Relaxed structures: P63/mmc Ru(0001) on Fm-3m Au(111)

13 cells of Ru(0001) on 12 of Au(111), with [7-5-20] along [1-21]; the film is strained by +3.5% and +3.5% in the plane and −1.6% along its normal. The learned potential PET-MAD placed the film on the substrate, for up to three pairs of terminations. DFT then relaxed up to 6 Å on each side of the interface, with the rest of the substrate held and the rest of the film rigid, and the same atoms of each slab alone.

The interface (Au60Ru78), relaxed in r2SCAN+rVV10:
138
Lattice="0 10.0714 0 -8.722 -5.0357 0 0 0 35.84" pbc="T T F"
Au -8.721 -3.36 6.75
Au -7.267 -0.842 6.75
Au -4.359 -0.842 6.75
Au -8.721 1.676 6.75
Au -5.813 1.676 6.75
Au -2.906 1.676 6.75
Au -7.267 4.194 6.75
Au -4.359 4.194 6.75
Au -1.452 4.194 6.75
Au -5.813 6.712 6.75
Au -2.906 6.712 6.75
Au -1.452 9.229 6.75
Au -7.268 -2.522 9.177
Au -5.814 -0.004 9.177
Au -2.907 -0.004 9.177
Au -7.268 2.514 9.177
Au -4.361 2.514 9.177
Au -1.453 2.514 9.177
Au -5.814 5.032 9.177
Au -2.907 5.032 9.177
Au 0 5.032 9.177
Au -4.361 7.549 9.177
Au -1.453 7.55 9.177
Au 0 10.067 9.177
Au -7.268 -4.196 11.549
Au -5.815 -1.679 11.549
Au -2.907 -1.679 11.549
Au -7.268 0.839 11.549
Au -4.361 0.839 11.549
Au -1.454 0.839 11.549
Au -5.815 3.357 11.549
Au -2.907 3.357 11.549
Au 0 3.357 11.549
Au -4.361 5.875 11.549
Au -1.454 5.875 11.549
Au 0 8.393 11.549
Au -7.26 -0.833 13.839
Au -4.326 -0.883 13.873
Au -8.686 1.712 13.883
Au -5.753 1.689 13.888
Au -0.033 1.679 13.886
Au -7.272 4.199 13.946
Au -1.471 4.226 13.905
Au -5.824 6.674 13.887
Au -1.44 9.224 13.934
Au -2.885 1.66 13.954
Au -4.351 4.191 13.983
Au -2.89 6.713 13.957
Au -7.374 -2.487 16.195
Au -5.753 -0.114 16.183
Au -8.621 0.114 16.215
Au -2.946 -0.226 16.344
Au -0.123 0.137 16.349
Au -7.05 2.45 16.297
Au -1.45 2.73 16.324
Au -4.528 7.402 16.305
Au -1.263 7.582 16.346
Au -4.196 2.41 16.369
Au -5.921 4.945 16.355
Au -2.922 5.149 16.373
Ru -4.078 -1.638 18.737
Ru -3.446 1.01 18.731
Ru -0.715 1.739 18.729
Ru -8.186 2.16 18.726
Ru -5.501 2.98 18.704
Ru -2.77 3.688 18.704
Ru -7.463 4.897 18.722
Ru -4.737 5.698 18.702
Ru -2.07 6.442 18.724
Ru -1.421 9.153 18.703
Ru -6.767 -2.461 18.766
Ru -6.144 0.253 18.768
Ru -0.078 4.466 18.762
Ru -7.894 -3.644 20.735
Ru -5.194 -2.863 20.736
Ru -7.238 -0.929 20.744
Ru -4.557 -0.127 20.738
Ru -1.872 0.628 20.726
Ru -6.579 1.813 20.73
Ru -3.901 2.578 20.729
Ru -1.22 3.316 20.732
Ru -8.583 3.726 20.72
Ru -5.88 4.513 20.727
Ru -3.213 5.261 20.73
Ru -0.541 6.032 20.736
Ru -2.534 7.99 20.727
Ru -6.772 -2.464 22.822
Ru -4.097 -1.681 22.817
Ru -6.119 0.258 22.822
Ru -3.43 1.031 22.816
Ru -0.743 1.796 22.815
Ru -8.13 2.186 22.812
Ru -5.447 2.966 22.821
Ru -2.76 3.731 22.821
Ru -0.077 4.5 22.82
Ru -7.448 4.895 22.815
Ru -4.764 5.674 22.822
Ru -2.088 6.443 22.813
Ru -1.414 9.161 22.808
Ru -7.901 -3.637 24.919
Ru -5.217 -2.862 24.919
Ru -7.23 -0.925 24.919
Ru -4.546 -0.151 24.919
Ru -1.863 0.624 24.919
Ru -6.559 1.786 24.919
Ru -3.875 2.561 24.919
Ru -1.192 3.336 24.919
Ru -8.572 3.723 24.919
Ru -5.888 4.498 24.919
Ru -3.204 5.273 24.919
Ru -0.521 6.047 24.919
Ru -2.533 7.984 24.919
Ru -6.783 -2.476 27.035
Ru -4.099 -1.702 27.035
Ru -6.112 0.235 27.035
Ru -3.429 1.01 27.035
Ru -0.745 1.785 27.035
Ru -8.125 2.172 27.035
Ru -5.441 2.947 27.035
Ru -2.758 3.722 27.035
Ru -0.074 4.496 27.035
Ru -7.454 4.884 27.035
Ru -4.77 5.658 27.035
Ru -2.087 6.433 27.035
Ru -1.416 9.145 27.035
Ru -7.901 -3.637 29.046
Ru -5.217 -2.862 29.046
Ru -7.23 -0.926 29.046
Ru -4.546 -0.151 29.046
Ru -1.862 0.624 29.046
Ru -6.559 1.786 29.046
Ru -3.875 2.561 29.046
Ru -1.191 3.335 29.046
Ru -8.572 3.723 29.046
Ru -5.888 4.497 29.046
Ru -3.204 5.272 29.046
Ru -0.52 6.047 29.046
Ru -2.533 7.984 29.046

The strained slab of P63/mmc Ru(0001) alone (Ru78), relaxed in r2SCAN+rVV10:
78
Lattice="0 10.0714 0 -8.722 -5.0357 0 0 0 24" pbc="T T F"
Ru -6.793 -2.475 6.86
Ru -4.109 -1.7 6.86
Ru -6.122 0.236 6.86
Ru -3.439 1.011 6.86
Ru -0.755 1.786 6.86
Ru -8.135 2.173 6.86
Ru -5.451 2.948 6.86
Ru -2.768 3.723 6.86
Ru -0.084 4.497 6.86
Ru -7.464 4.885 6.86
Ru -4.78 5.659 6.86
Ru -2.097 6.434 6.86
Ru -1.426 9.146 6.86
Ru -7.908 -3.639 8.85
Ru -5.224 -2.865 8.85
Ru -7.237 -0.928 8.85
Ru -4.553 -0.153 8.85
Ru -1.87 0.622 8.85
Ru -6.566 1.784 8.85
Ru -3.882 2.558 8.85
Ru -1.199 3.333 8.85
Ru -8.579 3.72 8.85
Ru -5.895 4.495 8.85
Ru -3.211 5.27 8.85
Ru -0.528 6.045 8.85
Ru -2.541 7.981 8.85
Ru -6.784 -2.463 10.941
Ru -4.1 -1.688 10.941
Ru -6.113 0.248 10.941
Ru -3.429 1.023 10.941
Ru -0.746 1.798 10.941
Ru -8.126 2.185 10.941
Ru -5.442 2.96 10.941
Ru -2.759 3.735 10.941
Ru -0.075 4.509 10.941
Ru -7.455 4.897 10.941
Ru -4.771 5.671 10.941
Ru -2.088 6.446 10.941
Ru -1.417 9.158 10.941
Ru -7.906 -3.638 13.037
Ru -5.222 -2.863 13.037
Ru -7.235 -0.926 13.037
Ru -4.551 -0.151 13.037
Ru -1.868 0.623 13.037
Ru -6.564 1.785 13.037
Ru -3.88 2.56 13.037
Ru -1.197 3.335 13.037
Ru -8.577 3.722 13.037
Ru -5.893 4.497 13.037
Ru -3.21 5.272 13.037
Ru -0.526 6.046 13.037
Ru -2.539 7.983 13.037
Ru -6.788 -2.477 15.153
Ru -4.105 -1.702 15.153
Ru -6.117 0.234 15.153
Ru -3.434 1.009 15.153
Ru -0.75 1.784 15.153
Ru -8.13 2.171 15.153
Ru -5.447 2.946 15.153
Ru -2.763 3.721 15.153
Ru -0.079 4.495 15.153
Ru -7.459 4.883 15.153
Ru -4.776 5.657 15.153
Ru -2.092 6.432 15.153
Ru -1.421 9.144 15.153
Ru -7.906 -3.638 17.164
Ru -5.222 -2.863 17.164
Ru -7.235 -0.927 17.164
Ru -4.551 -0.152 17.164
Ru -1.867 0.623 17.164
Ru -6.564 1.785 17.164
Ru -3.88 2.56 17.164
Ru -1.197 3.334 17.164
Ru -8.577 3.722 17.164
Ru -5.893 4.496 17.164
Ru -3.209 5.271 17.164
Ru -0.526 6.046 17.164
Ru -2.538 7.983 17.164
